Relaxed structures from a DFT study of As on Si's site next to N on O's site in SiO2 (P3221)

They can include metastable forms, forms that only their symmetry keeps from distorting, and reference structures, such as a clean host or a free molecule. Many lattices were held, and may come from another functional. Learned potentials proposed many of the starting structures, and made any amorphous part.

A supercell with the defect (1 As, 1 N, 95 O and 47 Si atoms, charge -1, net moment 1 μB), relaxed in HSE06:
144
Lattice="-12.2981 4.2602 0 -2.4596 -12.7805 0 7.3788 4.2602 10.8321" pbc="T T T"
Si -6.01 -10.532 0.017
Si -8.511 -6.288 0.037
As -13.461 -6.062 0.039
Si -6.088 -2.001 0.013
Si -1.182 -2.015 0.007
Si -8.555 2.291 0.011
N -11.811 -5.955 0.424
O -7.023 -6.013 0.616
O -2.147 -6.007 0.627
O -12.007 2.44 0.612
O -7.086 2.525 0.636
O -4.549 -10.369 0.671
O -4.641 -1.761 0.678
O -9.564 -1.721 0.66
O -4.61 1.788 1.149
O -4.586 -6.772 1.163
O -12.002 -2.515 1.161
O -7.107 -2.494 1.16
O -2.178 -2.474 1.194
O -9.539 1.763 1.179
O -9.431 -6.782 1.258
O -2.117 -11.349 1.387
Si -10.983 -6.508 1.728
Si -6.05 -6.533 1.788
Si -1.162 -6.528 1.793
Si -3.641 -2.279 1.834
Si -8.558 -2.235 1.812
Si -11.008 2.003 1.796
Si -6.07 2.025 1.786
Si -3.576 -10.899 1.87
O -11.52 -7.889 2.412
O -6.581 -7.915 2.418
O -1.721 -7.898 2.426
O -4.137 -3.688 2.439
O -6.587 0.639 2.427
O -9.068 -3.615 2.455
O -11.507 0.62 2.459
O -1.806 0.579 2.527
O 1.317 -1.117 2.931
O -3.544 -9.706 2.983
O -10.897 -5.449 2.984
O -5.997 -5.438 2.974
O -1.084 -5.413 2.957
O -3.621 -1.208 3.04
O -8.469 -1.105 2.962
O -6 3.13 2.959
Si -10.044 4.312 3.532
Si -7.511 -8.516 3.593
Si -2.626 -8.541 3.6
Si -9.994 -4.286 3.598
Si -5.067 -4.293 3.614
Si -0.149 -4.273 3.604
Si -7.508 0.021 3.6
Si -2.7 -0.056 3.689
O -10.939 -3.147 4.248
O -6.002 -3.147 4.244
O -1.097 -3.143 4.247
O 1.325 1.168 4.232
O -8.419 -7.373 4.264
O -3.557 -7.405 4.271
O -3.641 1.073 4.34
O -8.411 1.171 4.272
O -6.561 -0.637 4.725
O -4.09 3.633 4.727
O -9.144 3.676 4.71
O -1.661 -9.11 4.764
O -9.029 -4.864 4.763
O -4.137 -4.907 4.782
O 0.78 -4.9 4.765
O -1.751 -0.673 4.84
Si -3.63 -6.29 5.436
Si 1.298 -6.287 5.402
Si -8.523 -6.247 5.411
Si -1.192 -2.058 5.438
Si -6.07 -2.015 5.395
Si -3.646 2.257 5.432
Si 1.296 2.275 5.397
Si -8.545 2.35 5.367
O -7.093 2.773 5.944
O -9.549 -1.783 6.047
O -4.618 -1.792 6.049
O 2.754 2.495 6.045
O -7.079 -6 6.08
O -2.182 -6.031 6.095
O 0.265 -1.797 6.069
O -2.192 2.457 6.088
O -7.091 -2.497 6.544
O 2.77 -2.427 6.544
O -4.643 -6.785 6.591
O 0.289 -6.781 6.559
O -2.186 -2.616 6.578
O 0.294 1.797 6.569
O -4.695 1.851 6.584
O -7.082 6.036 6.562
Si -6.183 2.139 7.117
Si -6.092 -6.515 7.249
Si -1.146 -6.516 7.235
Si -8.537 -2.267 7.211
Si -3.627 -2.282 7.23
Si 1.315 -2.242 7.209
Si -1.154 2.005 7.24
Si 3.761 2.011 7.207
O -6.928 0.781 7.52
O -1.661 -7.886 7.9
O -9.05 -3.65 7.856
O -4.189 -3.613 7.927
O 0.846 -3.625 7.887
O -1.604 0.627 7.924
O 3.252 0.635 7.87
O -4.189 4.887 7.877
O -3.486 -1.103 8.303
O -6.013 -5.41 8.41
O -1.019 -5.394 8.385
O 3.814 -5.402 8.362
O 1.362 -1.106 8.353
O -6.087 3.134 8.383
O 3.823 3.135 8.363
O -1.097 3.157 8.371
Si -7.51 0.058 8.841
Si 2.315 -8.522 9.019
Si -0.082 -4.262 9.047
Si -2.577 -0.019 9.049
Si 2.316 0.002 9.021
Si -5.122 4.251 9.033
Si -0.159 4.279 9.042
Si -5.152 -4.212 9.085
O -6.205 -0.427 9.627
O 1.387 -7.385 9.677
O -1.039 -3.155 9.71
O 3.864 -3.177 9.688
O -6.193 -3.131 9.655
O 1.393 1.139 9.69
O -3.491 1.15 9.666
O -6.071 5.372 9.692
O -1.088 5.423 9.686
O -4.194 -4.862 10.219
O 0.879 -4.884 10.188
O -1.644 -0.658 10.195
O 3.249 -0.66 10.157
O -4.182 3.613 10.176
O 0.771 3.636 10.196
O 5.688 3.618 10.18
Si 3.784 -2.032 10.813
Si -3.627 2.247 10.828
